Relaxed point defects in Hf2V2C3 (C2/m)

Each is one defect in a periodic cell, named by the atoms that it adds and removes. Nearby atoms may have rearranged, and its site needn't be the most stable one. Unless it was free, the lattice is the bulk crystal's, which may come from another functional.

One interstitial He atom (C27HeHf18V18), relaxed in r2SCAN with the lattice free:
64
Lattice="0 9.4627 0 6.9819 -4.7314 -5.0301 -9.1347 0 -4.9982" pbc="T T T"
C 0.127 -3.157 -8.732
C 0.12 0.007 -8.743
C 0.127 3.172 -8.732
V -1.118 -1.562 -8.338
V -1.118 1.577 -8.338
V -1.11 4.739 -8.327
He 1.658 4.739 -7.22
V -4.835 -1.579 -6.755
V -4.835 1.594 -6.755
V 0.453 -3.065 -6.727
V 0.52 0.007 -6.75
V 0.453 3.08 -6.727
V -4.842 4.739 -6.733
C -6.076 0.007 -6.351
C -0.73 -1.552 -6.324
C -0.73 1.567 -6.324
C -6.075 3.162 -6.329
C -0.718 4.739 -6.341
C -6.075 6.315 -6.329
Hf 3.052 -1.572 -5.834
Hf -2.307 0.007 -5.831
Hf -7.684 1.587 -5.812
Hf 3.052 1.586 -5.834
Hf -2.331 3.162 -5.809
Hf -7.682 4.739 -5.81
Hf 3.135 4.739 -5.767
Hf -2.331 6.315 -5.809
Hf -7.684 7.89 -5.812
C 1.587 -3.152 -5.052
C 1.587 3.166 -5.052
C -3.778 -1.573 -5.029
C 1.589 0.007 -5.047
C -3.778 1.587 -5.029
C -3.784 4.739 -5.015
Hf 5.503 -3.143 -4.253
Hf -5.235 0.007 -4.329
Hf 5.49 0.007 -4.261
Hf 5.503 3.157 -4.253
Hf 0.133 -1.568 -4.231
Hf 0.133 1.582 -4.231
Hf -5.253 3.16 -4.225
Hf 0.123 4.739 -4.25
Hf -5.253 6.318 -4.225
C 3.887 -1.571 -3.741
C -1.473 0.007 -3.723
C 3.887 1.585 -3.741
C -1.482 3.159 -3.721
C 3.905 4.739 -3.715
C -1.482 6.318 -3.721
V 2.651 0.007 -3.326
V -2.703 1.568 -3.315
V 2.654 3.152 -3.315
V -2.707 4.739 -3.307
V 2.654 6.325 -3.315
V -2.703 7.91 -3.315
V -1.052 0.007 -1.731
V -1.075 3.159 -1.737
V -1.075 6.318 -1.737
C -2.299 1.587 -1.324
C -2.315 4.739 -1.328
C -2.299 7.89 -1.324
C -0.01 0.007 -0.016
C -0.015 3.164 -0.02
C -0.015 6.313 -0.02

One interstitial B atom (BC30Hf20V20), relaxed in r2SCAN with the lattice free:
71
Lattice="3.7637 7.8815 5.0134 -3.7637 7.8815 -5.0134 -3.2091 0 10.0391" pbc="T T T"
V -2.679 7.895 -3.324
C -2.284 4.745 -1.316
C -2.218 7.895 -1.299
C -2.284 11.044 -1.316
Hf -3.894 6.326 -0.793
Hf -3.894 9.463 -0.793
Hf -1.456 4.739 0.788
Hf -1.456 7.895 0.784
Hf -1.456 11.051 0.788
C -3.055 6.321 1.313
C -3.055 9.469 1.313
V 1.075 3.18 1.713
V 1.066 6.312 1.708
V -4.29 7.895 1.713
V 1.066 9.477 1.708
V 1.075 12.609 1.713
B -0.794 0.013 2.502
V -2.663 3.18 3.291
V -2.654 6.312 3.296
V -2.654 9.477 3.296
V -2.663 12.609 3.291
C -3.889 4.74 3.704
C 1.467 6.321 3.691
C -3.881 7.895 3.708
C 1.467 9.469 3.691
C -3.889 11.049 3.704
Hf -0.132 4.739 4.216
Hf -5.488 6.315 4.224
Hf -0.132 7.895 4.22
Hf -5.488 9.474 4.224
Hf -0.132 11.051 4.216
C -6.931 7.895 4.928
C -1.594 3.161 5.01
C -1.6 6.315 5.011
C -1.6 9.474 5.011
C -1.594 12.628 5.01
C -1.629 0.013 5.101
Hf -3.057 4.738 5.802
Hf 2.306 6.326 5.797
Hf -3.067 7.895 5.805
Hf 2.306 9.463 5.797
Hf -3.057 11.051 5.802
C 0.696 4.745 6.32
C -4.662 6.288 6.32
C 0.63 7.895 6.303
C -4.662 9.501 6.321
C 0.696 11.044 6.32
V -0.538 3.166 6.726
V -0.548 6.323 6.737
V -0.548 9.466 6.737
V -0.538 12.623 6.726
V -4.259 3.166 8.317
V -4.248 6.323 8.306
V 1.091 7.895 8.328
V -4.248 9.466 8.306
V -4.259 12.623 8.317
C -0.135 6.288 8.722
C -0.135 9.501 8.722
Hf -1.74 4.738 9.241
Hf -1.73 7.895 9.238
Hf -1.74 11.051 9.241
C -3.202 3.161 10.033
C -3.197 6.315 10.032
C -3.197 9.474 10.032
C -3.202 12.628 10.033
Hf 0.691 6.315 10.819
Hf 0.691 9.474 10.819
C -0.908 4.74 11.339
C -0.915 7.895 11.335
C -0.908 11.049 11.339
V -0.507 7.895 13.33

One interstitial N atom (C30Hf20NV20), relaxed in r2SCAN with the lattice free:
71
Lattice="3.7682 7.8679 5.0064 -3.7682 7.8679 -5.0064 -3.1938 0 10.0109" pbc="T T T"
V -2.734 7.878 -3.3
C -2.304 4.719 -1.326
C -2.302 7.848 -1.321
C -2.302 11.035 -1.321
Hf -3.914 6.292 -0.803
Hf -3.896 9.441 -0.809
C -0.022 3.152 -0.014
C -0.046 9.441 0.083
Hf -1.477 4.723 0.77
Hf -1.492 7.867 0.769
Hf -1.492 11.015 0.769
C -3.087 6.296 1.294
C -3.092 9.441 1.29
V 1.034 3.138 1.706
V 1.049 6.297 1.691
V -4.324 7.864 1.705
V 1.059 9.441 1.689
V 1.049 12.586 1.691
V -2.657 3.138 3.268
V -2.672 6.297 3.284
V -2.682 9.441 3.285
V -2.672 12.586 3.284
C -3.905 4.714 3.687
C 1.464 6.296 3.68
C -3.91 7.873 3.694
C 1.469 9.441 3.684
C -3.91 11.01 3.694
Hf -0.146 4.723 4.204
Hf -5.507 6.29 4.201
Hf -0.131 7.867 4.206
Hf -5.531 9.441 4.183
Hf -0.131 11.015 4.206
C -1.577 9.441 4.891
C -1.601 3.152 4.989
C -1.615 6.305 4.997
C 3.746 7.864 4.992
C -1.615 12.578 4.997
Hf -3.077 4.725 5.777
Hf 2.292 6.292 5.777
Hf -3.062 7.905 5.828
Hf 2.273 9.441 5.784
Hf -3.062 10.978 5.828
C 0.681 4.719 6.3
C -4.68 6.301 6.292
C 0.679 7.848 6.296
C -4.784 9.441 6.256
C 0.679 11.035 6.296
V -0.556 3.152 6.711
V -0.549 6.281 6.713
V -0.595 9.441 6.725
V -0.549 12.602 6.713
N -2.408 9.441 7.493
V -4.26 3.152 8.274
V -4.268 6.281 8.272
V 1.111 7.878 8.275
V -4.221 9.441 8.261
V -4.268 12.602 8.272
C -0.137 6.301 8.694
C -0.032 9.441 8.729
Hf -1.739 4.725 9.208
Hf -1.755 7.905 9.157
Hf -1.755 10.978 9.157
C -3.201 6.305 9.988
C 2.167 7.864 9.995
C -3.201 12.578 9.988
Hf 0.691 6.29 10.784
Hf 0.715 9.441 10.802
C -0.912 4.714 11.298
C -0.906 7.873 11.291
C -0.906 11.01 11.291
V -0.492 7.864 13.28

One interstitial O atom (C30Hf20OV20), relaxed in r2SCAN with the lattice free:
71
Lattice="3.765 7.8699 5.0023 -3.765 7.8699 -5.0023 -3.2042 0 10.0123" pbc="T T T"
C -3.788 7.867 -4.897
V -2.691 7.867 -3.264
C -2.282 4.719 -1.278
C -2.276 7.867 -1.278
C -2.282 11.016 -1.278
Hf -3.88 6.293 -0.759
Hf -3.88 9.442 -0.759
C 0.013 3.137 0.029
C 0.004 6.288 0.031
C -5.328 7.867 -0.039
C 0.004 9.447 0.031
C 0.013 12.598 0.029
Hf -1.46 4.718 0.815
Hf -1.459 7.867 0.814
Hf -1.46 11.017 0.815
C -3.061 6.284 1.333
C -3.061 9.451 1.333
V 1.075 3.142 1.737
V 1.058 6.3 1.749
V -4.293 7.867 1.747
V 1.058 9.435 1.749
V 1.075 12.593 1.737
O -6.16 7.867 2.538
V -2.661 3.142 3.332
V -2.645 6.3 3.32
V -2.645 9.435 3.32
V -2.661 12.593 3.332
C -3.891 4.726 3.738
C 1.475 6.284 3.736
C 1.475 9.451 3.736
C -3.891 11.009 3.738
C -3.807 7.867 3.765
Hf -5.511 6.321 4.209
Hf -5.511 9.414 4.209
Hf -0.126 4.718 4.253
Hf -0.127 7.867 4.255
Hf -0.126 11.017 4.253
C -1.599 3.137 5.04
C -1.59 6.288 5.038
C -1.59 9.447 5.038
C -1.599 12.598 5.04
Hf -3.063 4.717 5.826
Hf 2.293 6.293 5.828
Hf -3.045 7.867 5.842
Hf 2.293 9.442 5.828
Hf -3.063 11.018 5.826
C 0.695 4.719 6.347
C -4.666 6.294 6.328
C 0.69 7.867 6.347
C -4.666 9.441 6.328
C 0.695 11.016 6.347
V -0.537 3.15 6.758
V -0.544 6.292 6.762
V -0.544 9.443 6.762
V -0.537 12.585 6.758
V -4.254 3.15 8.323
V -4.247 6.292 8.319
V 1.105 7.867 8.333
V -4.247 9.443 8.319
V -4.254 12.585 8.323
C -0.125 6.294 8.754
C -0.125 9.441 8.754
Hf -1.746 7.867 9.239
Hf -1.728 4.717 9.256
Hf -1.728 11.018 9.256
Hf 0.72 6.321 10.872
Hf 0.72 9.414 10.872
C -0.9 4.726 11.343
C -0.984 7.867 11.316
C -0.9 11.009 11.343
V -0.498 7.867 13.334

One interstitial F atom (C30FHf20V20), relaxed in r2SCAN with the lattice free:
71
Lattice="3.7683 7.8967 5.0367 -3.7683 7.8967 -5.0367 -3.1918 0 10.0731" pbc="T T T"
V -2.644 7.856 -3.352
C -2.278 4.738 -1.35
C -2.263 7.895 -1.336
C -2.263 11.051 -1.336
Hf -3.878 6.315 -0.802
Hf -3.862 9.473 -0.658
Hf -1.452 4.739 0.749
Hf -1.443 7.89 0.777
Hf -1.443 11.055 0.777
C -3.055 6.314 1.3
C -3.023 9.473 1.353
V 1.124 3.193 1.684
V 1.08 6.319 1.695
V -4.291 7.882 1.729
V 1.084 9.473 1.676
V 1.08 12.627 1.695
F -0.271 1.576 2.282
V -2.699 3.194 3.311
V -2.647 6.318 3.291
V -2.641 9.473 3.307
V -2.647 12.627 3.291
C 1.459 9.473 3.628
C -3.888 4.735 3.702
C 1.49 6.31 3.686
C -3.875 7.891 3.708
C -3.875 11.055 3.708
Hf -0.109 4.734 4.235
Hf -5.487 6.313 4.223
Hf -0.125 7.886 4.214
Hf -5.481 9.473 4.218
Hf -0.125 11.06 4.214
C -1.583 3.155 4.996
C -1.579 6.311 5.009
C -6.941 7.891 5
C -1.572 9.473 5.02
C -1.579 12.634 5.009
C -1.583 15.791 4.996
Hf 2.247 9.473 5.665
Hf -3.039 4.738 5.812
Hf 2.317 6.31 5.786
Hf -3.038 7.891 5.802
Hf -3.038 11.054 5.802
C 0.714 4.734 6.336
C -4.634 6.301 6.318
C 0.721 7.89 6.335
C -4.638 9.473 6.328
C 0.721 11.056 6.335
V -0.525 6.307 6.732
V -0.513 9.473 6.741
V -0.525 12.639 6.732
V -0.523 3.167 6.766
V -4.242 3.17 8.296
V -4.234 6.315 8.32
V 1.07 7.855 8.348
V -4.218 9.473 8.327
V -4.234 12.631 8.32
C -0.119 6.314 8.738
C -0.121 9.473 8.737
Hf -1.718 4.735 9.259
Hf -1.725 7.891 9.258
Hf -1.725 11.054 9.258
C -3.173 3.158 10.037
C -3.183 9.473 10.049
C -3.175 6.312 10.053
C -3.175 12.633 10.053
Hf 0.729 6.311 10.849
Hf 0.724 9.473 10.836
C -0.865 4.748 11.355
C -0.884 7.89 11.35
C -0.884 11.056 11.35
V -0.474 7.879 13.332
